Relaxed point defects in CuBC4N4 (P-43m)

Each is one defect in a periodic cell, named by the atoms that it adds and removes. Nearby atoms may have rearranged, and its site needn't be the most stable one. Unless it was free, the lattice is the bulk crystal's, which may come from another functional.

Be in place of one B atom (B7BeC32Cu8N32, charge -1), loosely relaxed in r2SCAN:
80
Lattice="10.7706 0 0 0 10.7706 0 0 0 10.7706" pbc="T T T"
Cu 5.383 0.002 0.007
Cu 0.005 5.382 0.007
N 1.008 1.001 1.013
N 4.397 4.351 1.005
N 9.602 9.602 1.035
N 6.505 1.104 1.116
N 9.659 4.278 1.117
N 1.108 6.502 1.113
N 6.55 6.547 1.051
N 4.279 9.654 1.118
C 1.674 1.676 1.681
C 3.707 3.694 1.668
C 7.164 1.778 1.787
C 8.998 3.605 1.787
C 1.78 7.163 1.785
C 7.183 7.187 1.777
C 3.606 8.994 1.789
C 8.964 8.969 1.763
Be 2.687 2.693 2.681
B 8.079 2.694 2.692
B 2.691 8.078 2.694
B 8.073 8.085 2.702
C 8.993 1.779 3.598
C 7.159 3.605 3.596
C 3.608 7.16 3.595
C 8.967 7.186 3.622
C 1.78 8.995 3.601
C 7.17 8.977 3.62
C 3.693 1.677 3.693
C 1.673 3.706 3.685
N 9.653 1.105 4.269
N 6.498 4.279 4.267
N 4.282 6.499 4.265
N 9.608 6.548 4.343
N 6.53 9.617 4.339
N 1.107 9.655 4.272
N 4.357 1.012 4.375
N 1.005 4.378 4.355
Cu 0.001 0.002 5.379
Cu 5.384 5.383 5.38
Cu 10.679 5.478 5.471
Cu 5.465 10.681 5.477
N 6.546 1.033 6.545
N 1.115 1.112 6.49
N 4.272 4.27 6.49
N 9.608 4.348 6.54
N 1.039 6.544 6.543
N 6.503 6.503 6.484
N 9.655 9.653 6.485
N 4.355 9.597 6.553
C 1.786 1.783 7.152
C 7.185 1.758 7.18
C 3.6 3.599 7.154
C 8.973 3.619 7.176
C 1.766 7.177 7.183
C 7.169 7.171 7.156
C 3.633 8.958 7.191
C 8.987 8.986 7.157
B 2.692 2.692 8.078
B 8.082 2.688 8.069
B 2.692 8.071 8.08
B 8.08 8.077 8.081
C 3.601 1.785 9.002
C 8.966 1.75 8.962
C 1.785 3.601 9.003
C 7.198 3.628 8.962
C 3.626 7.183 8.972
C 8.991 7.166 9
C 1.758 8.957 8.977
C 7.166 8.988 8.998
N 9.6 1.021 9.598
N 6.567 4.359 9.598
N 4.351 6.546 9.611
N 1.027 9.591 9.611
N 4.273 1.113 9.664
N 1.113 4.272 9.666
N 9.659 6.498 9.671
N 6.498 9.656 9.67
Cu 5.486 5.475 10.679
Cu 10.674 10.674 10.677

One interstitial H atom (B4C16Cu4HN16, net moment 1 μB), relaxed in r2SCAN with the lattice free:
41
Lattice="-5.2343 -5.234 -5.4551 -5.2411 -5.2409 5.4686 -5.4146 5.408 5.4619" pbc="T T T"
B -7.953 -2.542 -2.69
C -7.08 -3.51 -1.792
C -8.816 -1.59 -1.765
C -3.582 -1.747 -1.694
N -6.444 -4.219 -1.145
N -4.273 -1.056 -1.081
N -11.585 -6.323 1.123
N -9.414 -4.143 1.098
N -6.494 -0.938 1.116
C -12.25 -6.924 1.846
C -8.808 -3.491 1.83
C -7.095 -1.603 1.84
B -7.955 -2.548 2.772
B -8.001 2.819 2.878
C -12.39 -3.395 3.546
C -3.566 -1.744 3.539
C -7.002 -3.411 3.697
C -8.922 -1.675 3.67
C -7.159 1.823 3.768
N -11.723 -4.043 4.226
N -4.214 -1.076 4.219
N -9.631 -1.039 4.316
N -14.696 -6.133 4.363
N -6.304 -4.049 4.356
N -6.468 1.132 4.381
Cu -10.645 -5.106 5.407
Cu -5.277 0.001 5.401
Cu -15.818 -4.998 5.458
Cu -10.827 -0.007 5.467
N -6.482 4.338 6.527
N -9.555 -4.009 6.56
N -14.697 -3.877 6.561
N -11.892 -1.072 6.573
N -9.7 1.12 6.579
C -9.012 1.808 7.197
C -7.163 3.657 7.161
C -8.904 -3.402 7.292
C -14.059 -3.239 7.278
C -12.156 -1.336 7.75
B -8.078 2.742 8.082
H -11.619 -0.799 8.553

Ni in place of one Cu atom (B8C32Cu7N32Ni, charge +1, atomic moments summing to 2 μB), loosely relaxed in r2SCAN:
80
Lattice="10.7706 0 0 0 10.7706 0 0 0 10.7706" pbc="T T T"
Cu 0 5.384 0
Cu 5.386 5.39 0.002
Cu 5.386 10.769 -0.001
N 6.495 1.118 1.11
N 4.267 4.267 1.105
N 9.66 4.269 1.114
N 1.115 6.486 1.117
N 6.531 6.521 1.081
N 4.281 9.649 1.114
N 9.675 9.751 1.088
N 1.231 0.937 1.224
C 7.212 7.195 1.73
C 9.026 9.052 1.74
C 1.843 1.696 1.845
C 7.158 1.787 1.784
C 3.603 3.594 1.774
C 8.986 3.609 1.787
C 1.784 7.155 1.786
C 3.612 8.983 1.784
B 2.72 2.688 2.72
B 8.07 2.698 2.701
B 2.696 8.072 2.697
B 8.122 8.104 2.651
C 3.641 1.795 3.635
C 8.983 1.784 3.614
C 1.776 3.593 3.605
C 7.161 3.606 3.614
C 3.606 7.166 3.614
C 9.049 7.2 3.559
C 1.784 8.986 3.608
C 7.203 9.003 3.57
N 9.702 6.528 4.239
N 4.297 1.1 4.288
N 9.656 1.115 4.278
N 1.108 4.265 4.27
N 6.493 4.271 4.286
N 4.275 6.501 4.285
N 6.521 9.644 4.253
N 1.114 9.653 4.278
Cu 0.001 0 5.385
Cu 0.001 5.39 5.383
Cu 5.385 5.386 5.387
Cu 5.388 10.719 5.38
N 1.115 1.114 6.495
N 6.472 1.104 6.475
N 4.279 4.27 6.489
N 9.667 4.269 6.499
N 1.082 6.521 6.524
N 6.5 6.497 6.484
N 4.261 9.64 6.509
N 9.656 9.65 6.487
C 7.124 1.802 7.128
C 1.786 1.784 7.161
C 3.609 3.607 7.161
C 8.993 3.599 7.161
C 1.734 7.195 7.204
C 7.166 7.163 7.157
C 3.579 9 7.193
C 8.987 8.984 7.157
B 8.046 2.694 8.044
B 2.7 2.697 8.073
B 2.659 8.101 8.111
B 8.075 8.071 8.071
C 8.922 1.697 8.915
C 3.611 1.785 8.989
C 1.783 3.605 8.988
C 7.166 3.597 8.994
C 3.565 7.194 9.038
C 8.988 7.157 8.983
C 1.752 9.05 9.016
C 7.161 8.984 8.983
N 9.544 0.936 9.524
N 9.658 6.488 9.65
N 4.276 1.116 9.661
N 1.109 4.265 9.661
N 6.504 4.267 9.667
N 4.242 6.52 9.691
N 6.492 9.652 9.653
N 1.102 9.75 9.665
Ni 0 0.139 10.758

Ni in place of one Cu atom (B8C32Cu7N32Ni, charge -1), loosely relaxed in r2SCAN:
80
Lattice="10.7706 0 0 0 10.7706 0 0 0 10.7706" pbc="T T T"
Cu 5.385 0.002 0.001
Cu -0.001 5.387 0.002
Cu 5.384 5.389 0.005
N 1.082 1.064 1.07
N 6.492 1.114 1.117
N 4.257 4.254 1.107
N 9.656 4.28 1.117
N 1.118 6.489 1.117
N 6.522 6.518 1.103
N 4.284 9.652 1.115
N 9.716 9.694 1.064
C 1.753 1.743 1.747
C 9.037 9.021 1.739
C 7.168 1.779 1.781
C 3.581 3.58 1.764
C 8.991 3.603 1.781
C 1.782 7.167 1.781
C 7.197 7.195 1.759
C 3.606 8.988 1.779
B 2.644 2.656 2.658
B 8.082 2.689 2.692
B 2.685 8.087 2.691
B 8.122 8.131 2.652
C 3.582 1.763 3.58
C 8.99 1.779 3.609
C 1.755 3.588 3.59
C 7.167 3.602 3.606
C 3.601 7.169 3.601
C 9.012 7.192 3.577
C 1.776 8.992 3.612
C 7.185 9.015 3.585
N 4.257 1.104 4.254
N 9.654 1.115 4.286
N 1.098 4.262 4.267
N 6.498 4.271 4.275
N 4.27 6.5 4.269
N 9.667 6.516 4.254
N 1.113 9.656 4.29
N 6.51 9.672 4.261
Cu -0.001 0.002 5.386
Cu 5.382 0.005 5.387
Cu 5.384 5.387 5.389
Cu 10.766 5.391 5.387
N 1.121 1.116 6.479
N 6.518 1.103 6.509
N 4.269 4.265 6.497
N 9.665 4.257 6.509
N 1.112 6.51 6.506
N 6.505 6.503 6.498
N 4.264 9.658 6.503
N 9.654 9.651 6.476
C 1.783 1.779 7.158
C 7.192 1.76 7.187
C 3.601 3.597 7.167
C 9.009 3.581 7.185
C 1.771 7.185 7.18
C 7.173 7.172 7.167
C 3.589 9 7.179
C 8.991 8.988 7.154
B 2.683 2.688 8.084
B 8.117 2.654 8.119
B 2.652 8.122 8.116
B 8.084 8.087 8.083
C 9.029 1.738 9.007
C 3.606 1.778 8.986
C 1.776 3.608 8.991
C 7.184 3.583 9.011
C 3.588 7.185 8.996
C 8.993 7.163 8.985
C 1.749 9.033 9.017
C 7.161 8.993 8.988
N 4.283 1.114 9.649
N 9.657 6.486 9.649
N 9.71 1.062 9.676
N 1.112 4.284 9.656
N 6.509 4.259 9.668
N 4.263 6.51 9.655
N 1.072 9.709 9.692
N 6.484 9.658 9.651
Ni 0.005 0.004 10.764

Ni in place of one Cu atom (B8C32Cu7N32Ni, atomic moments summing to 1 μB), loosely relaxed in r2SCAN:
80
Lattice="10.7706 0 0 0 10.7706 0 0 0 10.7706" pbc="T T T"
Cu -0.001 5.388 0.003
Cu 5.385 5.385 0.001
N 6.499 1.116 1.108
N 4.248 4.253 1.091
N 9.661 4.269 1.111
N 1.116 6.497 1.113
N 6.53 6.505 1.096
N 4.274 9.649 1.101
N 1.202 0.909 1.161
N 9.584 9.86 1.176
C 3.568 3.572 1.737
C 7.211 7.186 1.742
C 1.815 1.671 1.786
C 7.168 1.782 1.778
C 8.991 3.6 1.779
C 1.784 7.166 1.781
C 3.605 8.982 1.772
C 8.969 9.094 1.794
B 2.674 2.659 2.675
B 8.076 2.694 2.695
B 2.694 8.079 2.694
B 8.102 8.108 2.672
C 3.61 1.776 3.596
C 8.989 1.778 3.602
C 1.74 3.574 3.571
C 7.166 3.607 3.608
C 3.606 7.164 3.604
C 9.035 7.192 3.567
C 1.779 8.988 3.606
C 7.174 8.986 3.604
N 9.684 6.515 4.247
N 4.286 1.114 4.263
N 9.659 1.112 4.271
N 1.092 4.253 4.251
N 6.498 4.275 4.277
N 4.276 6.496 4.272
N 1.11 9.655 4.275
N 6.506 9.657 4.27
Cu 0 0.001 5.386
Cu 5.397 0.005 5.372
Cu 0.001 5.387 5.385
Cu 5.386 5.388 5.388
N 1.118 1.112 6.497
N 6.501 1.127 6.473
N 4.276 4.269 6.491
N 9.681 4.256 6.513
N 1.117 6.511 6.501
N 6.504 6.498 6.492
N 4.309 9.637 6.469
N 9.663 9.652 6.496
C 7.168 1.792 7.148
C 3.642 8.968 7.138
C 1.787 1.781 7.164
C 3.607 3.604 7.161
C 9.03 3.576 7.189
C 1.773 7.192 7.172
C 7.171 7.166 7.163
C 8.992 8.985 7.163
B 2.692 2.7 8.077
B 8.094 2.665 8.086
B 2.701 8.109 8.071
B 8.077 8.079 8.078
C 1.827 9.093 8.947
C 8.97 1.673 8.952
C 3.608 1.783 8.98
C 1.781 3.615 8.988
C 7.197 3.575 9.023
C 3.598 7.196 9.005
C 8.99 7.16 8.984
C 7.157 8.986 8.987
N 9.591 0.908 9.566
N 4.276 1.114 9.649
N 1.177 9.809 9.589
N 1.111 4.283 9.656
N 6.521 4.253 9.676
N 4.268 6.516 9.662
N 9.66 6.491 9.651
N 6.488 9.654 9.656
Cu 5.384 0.003 10.769
Ni 0.004 10.761 10.751

One N vacancy (B8C32Cu8N31, charge +1), relaxed in r2SCAN:
79
Lattice="10.7706 0 0 0 10.7706 0 0 0 10.7706" pbc="T T T"
Cu 5.375 -0.001 0
Cu 0.002 5.372 0.001
Cu 5.379 5.379 0.025
N 4.228 4.228 1.046
N 6.48 1.113 1.121
N 9.637 4.281 1.118
N 1.114 6.479 1.122
N 6.53 6.529 1.082
N 4.281 9.639 1.118
N 9.738 9.739 1.224
C 3.564 3.563 1.729
C 7.199 7.199 1.747
C 1.715 1.776 1.76
C 7.148 1.782 1.789
C 8.97 3.612 1.788
C 1.781 7.15 1.79
C 3.611 8.974 1.789
C 9.042 9.043 1.836
B 2.669 2.662 2.667
B 8.06 2.695 2.7
B 2.695 8.061 2.7
B 8.099 8.098 2.693
C 3.561 1.721 3.566
C 8.968 1.788 3.623
C 1.716 3.552 3.557
C 7.147 3.606 3.607
C 3.605 7.148 3.609
C 9.001 7.172 3.603
C 1.786 8.969 3.624
C 7.173 8.999 3.603
N 4.224 1.035 4.23
N 1.031 4.216 4.222
N 9.633 1.119 4.296
N 6.48 4.275 4.276
N 4.272 6.479 4.278
N 9.681 6.509 4.263
N 1.117 9.632 4.297
N 6.51 9.678 4.264
Cu 0 -0.001 5.376
Cu 5.381 0.022 5.379
Cu 0.029 5.377 5.374
Cu 5.388 5.388 5.388
N 1.117 1.116 6.477
N 6.53 1.079 6.525
N 4.268 4.271 6.466
N 9.679 4.266 6.503
N 1.079 6.529 6.525
N 6.501 6.499 6.49
N 4.266 9.676 6.503
N 9.661 9.659 6.499
C 1.784 1.784 7.147
C 3.602 3.605 7.139
C 7.198 1.748 7.194
C 8.997 3.607 7.166
C 1.747 7.197 7.194
C 7.168 7.167 7.161
C 3.606 8.995 7.166
C 8.993 8.991 7.167
B 2.696 2.697 8.058
B 8.097 2.695 8.092
B 2.694 8.096 8.092
B 8.079 8.076 8.077
C 3.615 1.787 8.969
C 9.042 1.836 9.031
C 1.786 3.617 8.966
C 7.171 3.603 8.997
C 3.602 7.169 8.997
C 8.991 7.161 8.99
C 1.837 9.043 9.031
C 7.164 8.988 8.989
N 4.283 1.116 9.636
N 1.115 4.286 9.632
N 9.74 1.222 9.722
N 6.508 4.264 9.676
N 4.262 6.506 9.677
N 9.659 6.491 9.656
N 1.223 9.741 9.722
N 6.495 9.657 9.656
Cu 10.693 10.695 10.69

One N vacancy (B8C32Cu8N31, charge -1, atomic moments summing to 1.1 μB), loosely relaxed in r2SCAN:
79
Lattice="10.7706 0 0 0 10.7706 0 0 0 10.7706" pbc="T T T"
Cu 5.39 0.005 0.004
Cu 0.003 5.392 0.005
Cu 5.35 5.35 0.012
Cu 0.408 0.417 0.467
N 4.146 4.142 1.033
N 6.525 1.111 1.112
N 9.644 4.31 1.12
N 1.113 6.523 1.11
N 6.515 6.511 1.116
N 4.313 9.64 1.12
N 9.823 9.817 1.216
C 1.527 1.519 1.518
C 3.435 3.431 1.624
C 7.221 7.218 1.71
C 7.193 1.78 1.781
C 8.998 3.622 1.789
C 1.781 7.192 1.779
C 3.623 8.995 1.79
C 9.099 9.092 1.767
B 2.439 2.444 2.448
B 8.143 8.151 2.626
B 8.096 2.698 2.7
B 2.693 8.1 2.7
C 3.437 1.617 3.429
C 1.616 3.44 3.437
C 8.995 1.789 3.626
C 7.167 3.604 3.609
C 3.602 7.17 3.605
C 9.032 7.21 3.552
C 1.787 8.997 3.632
C 7.205 9.035 3.561
N 4.147 1.023 4.138
N 1.022 4.149 4.146
N 9.678 6.525 4.232
N 6.521 9.681 4.24
N 9.64 1.12 4.315
N 6.495 4.27 4.276
N 4.268 6.497 4.271
N 1.118 9.642 4.322
Cu 5.351 0.015 5.347
Cu 0.008 5.353 5.348
Cu 0.003 0.006 5.392
Cu 5.382 5.386 5.384
N 1.117 1.112 6.515
N 6.512 1.121 6.508
N 9.677 4.234 6.516
N 4.267 4.263 6.481
N 1.126 6.508 6.506
N 6.494 6.495 6.496
N 4.239 9.672 6.515
N 9.659 9.658 6.499
C 7.217 1.715 7.214
C 1.784 1.781 7.184
C 3.601 3.599 7.157
C 9.031 3.555 7.202
C 1.72 7.213 7.212
C 7.163 7.165 7.164
C 3.56 9.026 7.201
C 8.986 8.984 7.158
B 8.147 2.625 8.146
B 2.694 2.7 8.095
B 8.075 8.077 8.074
B 2.621 8.151 8.144
C 3.621 1.789 8.994
C 1.787 3.625 9
C 7.204 3.558 9.028
C 3.557 7.206 9.021
C 8.988 7.161 8.979
C 7.158 8.988 8.979
C 9.095 1.766 9.1
C 1.768 9.098 9.107
N 4.31 1.119 9.639
N 1.117 4.312 9.646
N 6.52 4.236 9.674
N 4.236 6.521 9.667
N 9.662 6.502 9.651
N 6.499 9.663 9.651
N 9.817 1.212 9.825
N 1.218 9.821 9.834

One N vacancy (B8C32Cu8N31, atomic moments summing to 0.5 μB), loosely relaxed in r2SCAN:
79
Lattice="10.7706 0 0 0 10.7706 0 0 0 10.7706" pbc="T T T"
Cu 5.391 0.002 0
Cu 0.003 5.388 0
Cu 5.338 5.295 0.053
Cu 0.31 0.536 0.539
N 4.11 4.109 1.035
N 6.508 1.118 1.119
N 9.653 4.3 1.126
N 1.115 6.508 1.115
N 6.515 6.51 1.113
N 4.302 9.651 1.123
N 9.845 9.889 1.258
C 1.484 1.503 1.518
C 3.381 3.388 1.585
C 7.228 7.227 1.686
C 7.172 1.789 1.79
C 8.99 3.627 1.797
C 1.784 7.174 1.785
C 3.625 8.99 1.791
C 9.12 9.141 1.77
B 2.418 2.443 2.46
B 8.157 8.157 2.599
B 8.081 2.705 2.706
B 2.702 8.082 2.7
C 3.385 1.568 3.405
C 1.587 3.427 3.435
C 9.05 7.223 3.534
C 7.221 9.058 3.521
C 8.99 1.794 3.624
C 7.164 3.61 3.619
C 3.607 7.163 3.612
C 1.793 8.991 3.621
N 4.117 1.015 4.122
N 1.018 4.148 4.148
N 9.683 6.53 4.217
N 6.533 9.704 4.196
N 9.653 1.122 4.296
N 6.493 4.275 4.289
N 4.272 6.492 4.28
N 1.124 9.654 4.296
Cu 5.365 0.032 5.31
Cu 0.003 0.002 5.386
Cu 0.001 5.364 5.357
Cu 5.384 5.387 5.386
N 1.117 1.115 6.498
N 6.524 1.115 6.508
N 9.683 4.223 6.525
N 4.27 4.269 6.475
N 1.118 6.519 6.509
N 6.493 6.495 6.494
N 4.239 9.688 6.502
N 9.661 9.656 6.49
C 7.233 1.693 7.225
C 1.786 1.783 7.167
C 9.05 3.543 7.221
C 3.605 3.604 7.15
C 1.719 7.22 7.213
C 7.163 7.164 7.16
C 3.571 9.038 7.195
C 8.989 8.985 7.154
B 2.701 2.698 8.075
B 2.648 8.136 8.136
B 8.077 8.074 8.066
B 8.157 2.61 8.156
C 3.623 1.79 8.986
C 1.79 3.617 8.986
C 3.568 7.19 9.036
C 8.993 7.164 8.977
C 7.171 8.993 8.978
C 9.121 1.778 9.139
C 7.216 3.53 9.054
C 1.798 9.093 9.1
N 4.297 1.122 9.649
N 9.666 6.5 9.646
N 6.509 9.667 9.648
N 6.523 4.199 9.701
N 1.119 4.288 9.651
N 4.231 6.495 9.688
N 1.25 9.816 9.825
N 9.844 1.26 9.884

One N vacancy (B8C32Cu8N31, atomic moments summing to 0.4 μB), loosely relaxed in HSE06:
79
Lattice="10.7706 0 0 0 10.7706 0 0 0 10.7706" pbc="T T T"
Cu 5.393 0.007 0.004
Cu 0.006 5.391 0.003
Cu 5.33 5.313 0.063
Cu 0.315 0.544 0.548
N 4.095 4.094 1.044
N 6.527 1.123 1.118
N 9.647 4.275 1.119
N 1.124 6.522 1.114
N 6.534 6.522 1.115
N 4.281 9.643 1.114
N 9.84 9.878 1.264
C 1.498 1.514 1.515
C 3.371 3.38 1.591
C 7.241 7.235 1.684
C 7.184 1.791 1.786
C 8.989 3.609 1.788
C 1.79 7.183 1.779
C 3.611 8.985 1.779
C 9.121 9.133 1.77
B 2.417 2.446 2.458
B 8.159 8.16 2.595
B 8.082 2.704 2.699
B 2.699 8.086 2.69
C 3.371 1.58 3.389
C 1.596 3.415 3.423
C 9.048 7.225 3.521
C 7.217 9.053 3.509
C 8.991 1.793 3.603
C 7.17 3.606 3.602
C 3.601 7.172 3.595
C 1.789 8.995 3.594
N 4.097 1.033 4.1
N 1.034 4.131 4.132
N 9.675 6.537 4.201
N 6.532 9.694 4.18
N 9.649 1.124 4.268
N 6.505 4.268 4.267
N 4.264 6.508 4.259
N 1.123 9.657 4.259
Cu 5.341 0.057 5.321
Cu 0.032 5.349 5.345
Cu 0.006 0.005 5.387
Cu 5.379 5.387 5.386
N 1.12 1.118 6.523
N 6.543 1.117 6.527
N 9.673 4.212 6.538
N 4.26 4.261 6.506
N 1.122 6.533 6.528
N 6.502 6.507 6.512
N 4.228 9.674 6.515
N 9.657 9.654 6.512
C 7.247 1.691 7.239
C 1.786 1.782 7.185
C 9.047 3.533 7.229
C 3.598 3.599 7.173
C 1.725 7.228 7.225
C 7.168 7.172 7.173
C 3.563 9.031 7.203
C 8.99 8.986 7.17
B 2.697 2.693 8.085
B 2.647 8.14 8.143
B 8.08 8.08 8.078
B 8.162 2.605 8.164
C 3.608 1.785 8.987
C 1.788 3.599 8.995
C 3.556 7.195 9.036
C 8.991 7.174 8.986
C 7.181 8.992 8.99
C 9.126 1.782 9.137
C 7.216 3.514 9.057
C 1.806 9.096 9.096
N 4.276 1.121 9.647
N 6.525 4.178 9.699
N 1.121 4.262 9.657
N 4.216 6.504 9.681
N 9.658 6.516 9.652
N 6.527 9.663 9.658
N 1.258 9.813 9.815
N 9.846 1.271 9.878

One N vacancy (B8C32Cu8N31, charge -1, atomic moments summing to 1 μB), relaxed in HSE06:
79
Lattice="10.7706 0 0 0 10.7706 0 0 0 10.7706" pbc="T T T"
Cu 5.397 0.007 0.006
Cu 5.334 5.335 0.045
Cu 0.007 5.398 0.006
Cu 0.444 0.448 0.482
N 4.139 4.138 1.042
N 6.54 1.116 1.116
N 9.635 4.297 1.12
N 1.116 6.542 1.117
N 6.524 6.522 1.117
N 4.297 9.636 1.12
N 9.806 9.804 1.219
C 1.537 1.539 1.545
C 3.435 3.434 1.631
C 7.221 7.219 1.716
C 7.198 1.784 1.782
C 9 3.612 1.789
C 1.782 7.201 1.784
C 3.611 9.002 1.789
C 9.09 9.09 1.777
B 2.455 2.457 2.454
B 8.142 8.142 2.623
B 8.101 2.694 2.694
B 2.695 8.102 2.694
C 3.432 1.634 3.433
C 1.632 3.432 3.434
C 9.032 7.208 3.545
C 7.209 9.032 3.545
C 9 1.789 3.611
C 7.179 3.599 3.596
C 3.598 7.18 3.598
C 1.788 9.001 3.609
N 4.136 1.043 4.136
N 1.041 4.137 4.136
N 9.667 6.529 4.226
N 6.53 9.667 4.227
N 9.635 1.119 4.296
N 6.515 4.263 4.26
N 4.262 6.516 4.261
N 1.119 9.636 4.295
Cu 5.334 0.043 5.333
Cu 0.043 5.334 5.333
Cu 0.007 0.007 5.396
Cu 5.374 5.374 5.374
N 1.115 1.116 6.541
N 6.523 1.12 6.52
N 9.667 4.227 6.528
N 4.261 4.263 6.514
N 1.121 6.519 6.519
N 6.497 6.498 6.499
N 4.23 9.663 6.529
N 9.649 9.651 6.518
C 7.22 1.719 7.217
C 1.78 1.783 7.201
C 9.032 3.545 7.207
C 3.597 3.6 7.18
C 1.72 7.216 7.216
C 7.161 7.162 7.162
C 3.548 9.029 7.209
C 8.98 8.982 7.172
B 8.139 2.627 8.141
B 2.694 2.694 8.1
B 2.625 8.138 8.139
B 8.068 8.07 8.068
C 3.61 1.79 9.001
C 7.206 3.549 9.031
C 1.788 3.611 8.999
C 3.551 7.207 9.027
C 8.979 7.175 8.981
C 7.173 8.982 8.98
C 9.085 1.774 9.084
C 1.779 9.087 9.086
N 4.295 1.12 9.636
N 1.119 4.295 9.636
N 9.649 6.521 9.649
N 6.519 9.651 9.648
N 6.527 4.229 9.667
N 4.231 6.528 9.662
N 9.795 1.211 9.799
N 1.218 9.797 9.803

One N vacancy (B8C32Cu8N31, charge +1), loosely relaxed in HSE06:
79
Lattice="10.7706 0 0 0 10.7706 0 0 0 10.7706" pbc="T T T"
Cu 0 5.372 0.001
Cu 5.372 5.375 0.041
N 4.214 4.214 1.043
N 6.494 1.118 1.122
N 9.648 4.247 1.115
N 1.122 6.491 1.123
N 6.536 6.534 1.097
N 4.249 9.649 1.113
N 9.738 9.737 1.259
C 3.548 3.547 1.708
C 1.724 1.815 1.784
C 7.159 1.782 1.785
C 8.979 3.588 1.779
C 1.785 7.159 1.786
C 7.206 7.203 1.751
C 3.589 8.981 1.779
C 9.041 9.039 1.852
B 2.688 2.676 2.678
B 8.067 2.69 2.693
B 2.689 8.072 2.692
B 8.098 8.098 2.696
C 3.547 1.706 3.549
C 1.704 3.536 3.538
C 8.978 1.778 3.593
C 7.163 3.6 3.599
C 3.599 7.167 3.597
C 8.993 7.169 3.599
C 1.777 8.98 3.595
C 7.17 8.991 3.602
N 4.213 1.039 4.214
N 1.036 4.201 4.203
N 9.647 1.115 4.254
N 6.502 4.266 4.264
N 4.264 6.504 4.262
N 9.667 6.507 4.255
N 1.113 9.647 4.256
N 6.509 9.664 4.259
Cu 5.375 0.035 5.375
Cu 10.769 -0.001 5.378
Cu 0.045 5.367 5.363
Cu 5.39 5.392 5.39
N 1.124 1.122 6.494
N 6.534 1.1 6.531
N 4.264 4.263 6.501
N 9.663 4.263 6.505
N 1.1 6.53 6.529
N 6.511 6.508 6.509
N 4.264 9.658 6.508
N 9.654 9.653 6.512
C 1.787 1.786 7.16
C 7.202 1.756 7.201
C 3.601 3.599 7.166
C 8.988 3.607 7.167
C 1.754 7.199 7.199
C 7.174 7.172 7.174
C 3.607 8.984 7.168
C 8.99 8.987 7.176
B 2.693 2.693 8.071
B 8.094 2.702 8.094
B 2.698 8.093 8.095
B 8.08 8.079 8.084
C 3.595 1.782 8.981
C 9.037 1.858 9.035
C 1.781 3.596 8.98
C 7.166 3.606 8.99
C 3.604 7.166 8.988
C 8.989 7.169 8.991
C 1.857 9.039 9.037
C 7.171 8.988 8.992
N 1.116 4.255 9.649
N 4.253 1.116 9.65
N 9.735 1.263 9.73
N 6.505 4.261 9.664
N 4.26 6.505 9.663
N 9.653 6.505 9.655
N 1.263 9.738 9.733
N 6.506 9.653 9.655
Cu 10.677 10.68 10.675
Cu 5.376 10.768 10.769

One Cu vacancy (B8C32Cu7N32, net moment 0.6 μB), relaxed in r2SCAN:
79
Lattice="10.7706 0 0 0 10.7706 0 10.7706 10.7706 10.7706" pbc="T T T"
Cu 0.031 5.371 0.026
Cu 5.417 5.372 0.011
Cu 5.415 10.757 0.006
N 4.246 4.331 1.142
N 6.589 6.411 1.141
N 4.305 9.655 1.143
N 6.524 11.858 1.144
N 9.612 4.354 1.162
N 1.221 6.386 1.164
N 11.422 1.601 1.299
N 10.184 9.141 1.3
C 8.988 3.632 1.804
C 3.562 3.694 1.814
C 7.273 7.048 1.814
C 1.844 7.109 1.807
C 3.625 8.992 1.794
C 7.204 12.521 1.793
C 12.301 2.071 1.881
C 9.305 8.672 1.881
B 13.398 2.807 2.736
B 8.208 7.935 2.736
B 2.724 8.067 2.707
B 8.108 13.446 2.705
C 7.301 8.956 3.537
C 14.304 12.556 3.537
C 3.662 7.172 3.62
C 12.576 8.96 3.635
C 9.027 12.552 3.632
C 7.173 14.342 3.619
C 8.974 7.01 3.772
C 12.631 14.503 3.772
N 6.628 9.678 4.129
N 4.206 11.833 4.13
N 4.332 6.509 4.282
N 11.934 9.609 4.335
N 9.669 11.903 4.332
N 6.504 15.005 4.282
N 9.598 6.378 4.505
N 12.007 15.134 4.505
Cu 5.417 10.756 5.169
Cu 10.802 10.757 5.404
Cu 5.418 16.143 5.398
Cu 10.802 16.141 5.634
N 15.166 9.551 6.288
N 6.438 11.96 6.289
N 9.653 9.626 6.475
N 11.95 11.891 6.471
N 15.052 15.057 6.515
N 6.554 17.229 6.516
N 9.735 14.931 6.683
N 11.869 17.35 6.683
C 14.54 8.927 7.027
C 7.064 12.585 7.027
C 9.004 8.982 7.172
C 12.6 12.535 7.169
C 14.389 14.389 7.18
C 7.217 17.896 7.181
C 9.015 14.251 7.269
C 12.59 18.03 7.269
B 13.615 8.165 8.066
B 18.758 13.348 8.066
B 13.494 13.454 8.095
B 8.11 18.832 8.097
C 12.885 9.265 8.922
C 19.486 12.249 8.926
C 14.453 12.574 8.996
C 17.88 14.296 8.983
C 12.57 14.357 9.008
C 9.035 17.929 9.01
C 14.493 17.989 8.985
C 17.921 19.71 8.998
N 12.418 10.146 9.503
N 19.949 11.37 9.512
N 15.175 11.951 9.638
N 17.198 20.333 9.64
N 11.907 15.036 9.658
N 17.26 15 9.651
N 9.698 17.25 9.66
N 15.113 17.286 9.654
